Relaxed structures from a DFT study of CH3CH2CH2CH2 adsorbed on Al/Ni-terminated NiAl(110)

They can include metastable forms and reference structures, such as a clean host or a free molecule. Learned potentials proposed many of the starting structures, and made any amorphous part.

A slab (Al32C4H9Ni32), relaxed in rev-vdW-DF2 with the first 32 atoms held:
77
Lattice="9.9787 0 0 -3.3262 9.408 0 0 0 25" pbc="T T F"
Ni 0 0 6
Al 2.495 0 6
Ni 4.989 0 6
Al 7.484 0 6
Al -0.832 2.352 6
Ni 1.663 2.352 6
Al 4.158 2.352 6
Ni 6.652 2.352 6
Ni -1.663 4.704 6
Al 0.832 4.704 6
Ni 3.326 4.704 6
Al 5.821 4.704 6
Al -2.495 7.056 6
Ni 0 7.056 6
Al 2.495 7.056 6
Ni 4.989 7.056 6
Al 0.832 1.176 8.037
Ni 3.326 1.176 8.037
Al 5.821 1.176 8.037
Ni 8.316 1.176 8.037
Ni 0 3.528 8.037
Al 2.495 3.528 8.037
Ni 4.989 3.528 8.037
Al 7.484 3.528 8.037
Al -0.832 5.88 8.037
Ni 1.663 5.88 8.037
Al 4.158 5.88 8.037
Ni 6.653 5.88 8.037
Ni -1.663 8.232 8.037
Al 0.832 8.232 8.037
Ni 3.326 8.232 8.037
Al 5.821 8.232 8.037
Ni 1.676 2.349 10.021
Ni 0.011 7.046 10.024
Al 2.5 7.042 10.049
Al -2.476 7.069 10.028
Ni 5 7.055 10.012
Ni -3.32 9.403 10.024
Ni 1.653 9.384 10.008
Al 4.159 9.398 10.037
Al -0.82 2.352 10.056
Al 4.179 2.356 10.088
Ni 6.679 2.363 10.079
Al 0.84 4.7 10.051
Ni 3.345 4.688 10.056
Al 5.827 4.686 10.091
Ni 8.303 4.693 10.077
Al -0.828 9.404 10.053
Ni 8.328 1.149 11.944
Ni 6.697 5.979 11.928
Ni 3.32 1.141 11.982
Ni 0.009 3.527 11.975
Ni 1.674 5.864 11.98
Ni -1.654 8.232 11.981
Ni 3.331 8.22 11.968
Al 5.812 1.111 12.076
Ni 4.985 3.523 12.089
Al 4.162 5.911 12.108
Al 0.839 1.171 12.152
Al 2.49 3.505 12.156
Al -0.809 5.882 12.159
Al 0.836 8.212 12.169
Al 5.822 8.243 12.167
Al 7.5 3.503 12.284
C 6.333 3.579 14.033
H 5.225 3.808 13.953
H 8.486 1.84 14.467
H 6.711 4.513 14.488
H 6.008 1.488 14.571
C 6.477 2.398 15.005
C 7.913 2.06 15.391
H 8.394 2.95 15.836
H 5.892 2.605 15.921
H 4.242 9.378 15.875
C 8.006 0.868 16.338
H 9.05 0.639 16.594
H 7.463 1.059 17.277

A slab (Al32C4H9Ni32), relaxed in rev-vdW-DF2 with the first 32 atoms held:
77
Lattice="9.9787 0 0 -3.3262 9.408 0 0 0 25" pbc="T T F"
Ni 0 0 6
Al 2.495 0 6
Ni 4.989 0 6
Al 7.484 0 6
Al -0.832 2.352 6
Ni 1.663 2.352 6
Al 4.158 2.352 6
Ni 6.652 2.352 6
Ni -1.663 4.704 6
Al 0.832 4.704 6
Ni 3.326 4.704 6
Al 5.821 4.704 6
Al -2.495 7.056 6
Ni 0 7.056 6
Al 2.495 7.056 6
Ni 4.989 7.056 6
Al 0.832 1.176 8.037
Ni 3.326 1.176 8.037
Al 5.821 1.176 8.037
Ni 8.316 1.176 8.037
Ni 0 3.528 8.037
Al 2.495 3.528 8.037
Ni 4.989 3.528 8.037
Al 7.484 3.528 8.037
Al -0.832 5.88 8.037
Ni 1.663 5.88 8.037
Al 4.158 5.88 8.037
Ni 6.653 5.88 8.037
Ni -1.663 8.232 8.037
Al 0.832 8.232 8.037
Ni 3.326 8.232 8.037
Al 5.821 8.232 8.037
Ni 4.975 0.003 10.028
Ni 1.66 2.364 10.018
Ni 6.645 2.364 10.028
Al 9.14 2.367 10.042
Al 0.825 4.708 10.048
Ni 3.314 4.703 10.017
Ni 8.292 4.725 10.039
Ni -0.027 7.071 10.039
Al 2.478 7.058 10.042
Al 2.477 0.002 10.084
Al 7.465 0.014 10.052
Al 4.153 2.355 10.059
Al 5.814 4.72 10.084
Ni 4.987 7.074 10.056
Al 7.467 7.068 10.066
Ni 6.635 9.405 10.056
Ni 3.325 1.2 11.991
Ni 8.307 1.203 11.962
Ni -0.012 3.526 11.975
Ni 4.966 3.521 11.991
Ni 1.661 5.892 11.975
Ni 6.651 5.883 12.049
Ni -1.666 8.232 12.049
Ni 3.298 8.231 11.962
Al 0.83 1.216 12.118
Al -0.783 5.846 12.084
Al 4.119 5.868 12.118
Al 5.814 1.18 12.168
Al 2.481 3.537 12.163
Al 7.467 3.53 12.157
Al 0.824 8.247 12.157
Al 5.765 8.271 12.152
C 6.86 7.495 13.802
H 6.899 6.389 13.988
H -2.064 7.829 13.988
H 4.941 7.77 14.822
H 5.955 9.21 14.822
C 5.989 8.109 14.928
C 6.504 7.746 16.323
H 6.529 6.647 16.422
H -2.431 8.091 16.422
H 8.954 0.043 17.36
H 4.604 7.999 17.36
C 5.644 8.353 17.43
H 6.025 8.085 18.426

A slab (Al32C4H9Ni32), relaxed in rev-vdW-DF2 with the first 32 atoms held:
77
Lattice="9.9787 0 0 -3.3262 9.408 0 0 0 25" pbc="T T F"
Ni 0 0 6
Al 2.495 0 6
Ni 4.989 0 6
Al 7.484 0 6
Al -0.832 2.352 6
Ni 1.663 2.352 6
Al 4.158 2.352 6
Ni 6.652 2.352 6
Ni -1.663 4.704 6
Al 0.832 4.704 6
Ni 3.326 4.704 6
Al 5.821 4.704 6
Al -2.495 7.056 6
Ni 0 7.056 6
Al 2.495 7.056 6
Ni 4.989 7.056 6
Al 0.832 1.176 8.037
Ni 3.326 1.176 8.037
Al 5.821 1.176 8.037
Ni 8.316 1.176 8.037
Ni 0 3.528 8.037
Al 2.495 3.528 8.037
Ni 4.989 3.528 8.037
Al 7.484 3.528 8.037
Al -0.832 5.88 8.037
Ni 1.663 5.88 8.037
Al 4.158 5.88 8.037
Ni 6.653 5.88 8.037
Ni -1.663 8.232 8.037
Al 0.832 8.232 8.037
Ni 3.326 8.232 8.037
Al 5.821 8.232 8.037
Ni 1.675 2.345 10.023
Al 4.164 2.338 10.048
Ni 6.663 2.35 10.012
Al -0.812 2.366 10.027
Ni -1.656 4.7 10.025
Ni 3.317 4.68 10.008
Al 5.823 4.694 10.04
Ni 0.012 7.053 10.021
Al 0.835 4.701 10.053
Al -2.485 7.055 10.058
Al 2.515 7.058 10.088
Ni 5.015 7.065 10.078
Al -0.823 9.404 10.05
Ni 1.681 9.392 10.053
Al 4.164 9.389 10.093
Ni 6.64 9.397 10.077
Ni 8.362 1.277 11.927
Ni 3.338 1.161 11.98
Ni 0.01 3.53 11.981
Ni 4.994 3.514 11.968
Ni 1.657 5.845 11.984
Ni 6.664 5.853 11.953
Ni -1.652 8.234 11.974
Al 5.826 1.203 12.107
Al 4.148 5.813 12.079
Ni 3.321 8.217 12.088
Al 0.856 1.181 12.153
Al 2.5 3.507 12.169
Al 7.486 3.537 12.164
Al -0.824 5.878 12.153
Al 0.828 8.21 12.157
Al 5.839 8.206 12.277
C 4.695 8.319 14.034
H 3.578 8.498 13.951
H 5.036 9.286 14.445
H 6.775 6.35 14.456
H 4.339 6.279 14.698
C 4.876 7.181 15.054
H -2.656 8.715 15.057
C 6.321 6.796 15.367
C -2.789 7.955 15.845
H 4.369 7.47 15.996
H 6.314 5.994 16.123
H -1.784 7.607 16.127
H 6.745 8.454 16.722

A slab (Al32C4H9Ni32), relaxed in rev-vdW-DF2 with the first 32 atoms held:
77
Lattice="9.9787 0 0 -3.3262 9.408 0 0 0 25" pbc="T T F"
Ni 0 0 6
Al 2.495 0 6
Ni 4.989 0 6
Al 7.484 0 6
Al -0.832 2.352 6
Ni 1.663 2.352 6
Al 4.158 2.352 6
Ni 6.652 2.352 6
Ni -1.663 4.704 6
Al 0.832 4.704 6
Ni 3.326 4.704 6
Al 5.821 4.704 6
Al -2.495 7.056 6
Ni 0 7.056 6
Al 2.495 7.056 6
Ni 4.989 7.056 6
Al 0.832 1.176 8.037
Ni 3.326 1.176 8.037
Al 5.821 1.176 8.037
Ni 8.316 1.176 8.037
Ni 0 3.528 8.037
Al 2.495 3.528 8.037
Ni 4.989 3.528 8.037
Al 7.484 3.528 8.037
Al -0.832 5.88 8.037
Ni 1.663 5.88 8.037
Al 4.158 5.88 8.037
Ni 6.653 5.88 8.037
Ni -1.663 8.232 8.037
Al 0.832 8.232 8.037
Ni 3.326 8.232 8.037
Al 5.821 8.232 8.037
Ni 4.962 0.016 10.04
Al 7.468 0.002 10.043
Ni 6.64 2.356 10.028
Al 0.825 4.718 10.042
Ni 3.324 4.717 10.017
Ni 8.308 4.715 10.028
Ni -0.023 7.074 10.037
Al 2.489 7.061 10.047
Ni 4.977 7.056 10.018
Ni -0.002 0.017 10.058
Al 2.477 0.012 10.068
Ni 1.645 2.348 10.058
Al 4.141 2.354 10.083
Al 9.129 2.365 10.052
Al 5.816 4.708 10.059
Al 7.476 7.07 10.081
Ni 3.327 1.179 12.048
Ni 8.288 1.176 11.964
Ni -0.008 3.555 11.961
Ni 4.989 3.554 11.991
Ni 1.652 5.878 11.975
Ni 6.629 5.873 11.992
Ni -1.67 8.224 12.042
Ni 3.324 8.244 11.976
Al 2.494 3.57 12.116
Al 0.878 8.196 12.082
Al 5.782 8.221 12.121
Al 0.775 1.214 12.16
Al 5.815 1.192 12.157
Al 7.478 3.533 12.169
Al -0.848 5.88 12.158
Al 4.144 5.89 12.164
C 1.892 0.467 13.796
H 2.96 0.784 13.94
H -1.406 8.769 13.986
H 1.062 2.2 14.843
H 0.02 0.779 14.879
C 1.074 1.099 14.953
H 3.78 0.819 15.946
C 1.623 0.732 16.339
H 3.067 2.361 16.468
H -1.717 9.042 16.453
C 3.027 1.269 16.611
H 0.926 1.13 17.096
H 3.338 1.053 17.643

A slab (Al32C4H9Ni32), relaxed in rev-vdW-DF2 with the first 32 atoms held:
77
Lattice="9.9787 0 0 -3.3262 9.408 0 0 0 25" pbc="T T F"
Ni 0 0 6
Al 2.495 0 6
Ni 4.989 0 6
Al 7.484 0 6
Al -0.832 2.352 6
Ni 1.663 2.352 6
Al 4.158 2.352 6
Ni 6.652 2.352 6
Ni -1.663 4.704 6
Al 0.832 4.704 6
Ni 3.326 4.704 6
Al 5.821 4.704 6
Al -2.495 7.056 6
Ni 0 7.056 6
Al 2.495 7.056 6
Ni 4.989 7.056 6
Al 0.832 1.176 8.037
Ni 3.326 1.176 8.037
Al 5.821 1.176 8.037
Ni 8.316 1.176 8.037
Ni 0 3.528 8.037
Al 2.495 3.528 8.037
Ni 4.989 3.528 8.037
Al 7.484 3.528 8.037
Al -0.832 5.88 8.037
Ni 1.663 5.88 8.037
Al 4.158 5.88 8.037
Ni 6.653 5.88 8.037
Ni -1.663 8.232 8.037
Al 0.832 8.232 8.037
Ni 3.326 8.232 8.037
Al 5.821 8.232 8.037
Al 2.507 0.017 10.034
Ni 6.638 2.338 10.021
Al 9.146 2.341 10.044
Ni 1.659 2.358 10.032
Ni -1.646 4.706 10.038
Al 0.844 4.709 10.047
Ni 3.334 4.698 10.031
Ni -0.005 7.062 10.045
Ni -3.318 9.404 10.02
Ni 1.67 9.398 10.029
Al 4.154 2.347 10.055
Al 5.839 4.708 10.101
Ni 5.025 7.03 10.073
Al 7.487 7.041 10.082
Al 2.504 7.051 10.059
Al 4.16 9.395 10.052
Ni -0.002 3.533 11.949
Ni -1.632 8.309 11.936
Ni 3.323 1.175 11.985
Ni 8.305 1.172 11.977
Ni 4.963 3.487 11.989
Ni 1.651 5.877 11.99
Ni 3.328 8.223 11.987
Al 7.482 3.497 12.081
Al 4.152 5.871 12.14
Ni 6.711 5.904 12.148
Al 5.817 8.265 12.12
Al 0.821 1.194 12.166
Al 5.816 1.156 12.168
Al 2.481 3.526 12.168
Al -0.838 5.871 12.171
Al 0.837 8.231 12.175
C 7.585 5.868 14.054
H -1.303 6.087 14.209
H 5.329 4.033 14.313
H 7.135 6.798 14.436
H 7.777 3.766 14.62
C 7.279 4.687 14.989
H 4.96 6.4 15.077
C 5.805 4.388 15.254
C 5.012 5.571 15.802
H 5.744 3.538 15.955
H 7.765 4.896 15.964
H 3.978 5.279 16.036
H 5.47 5.966 16.723
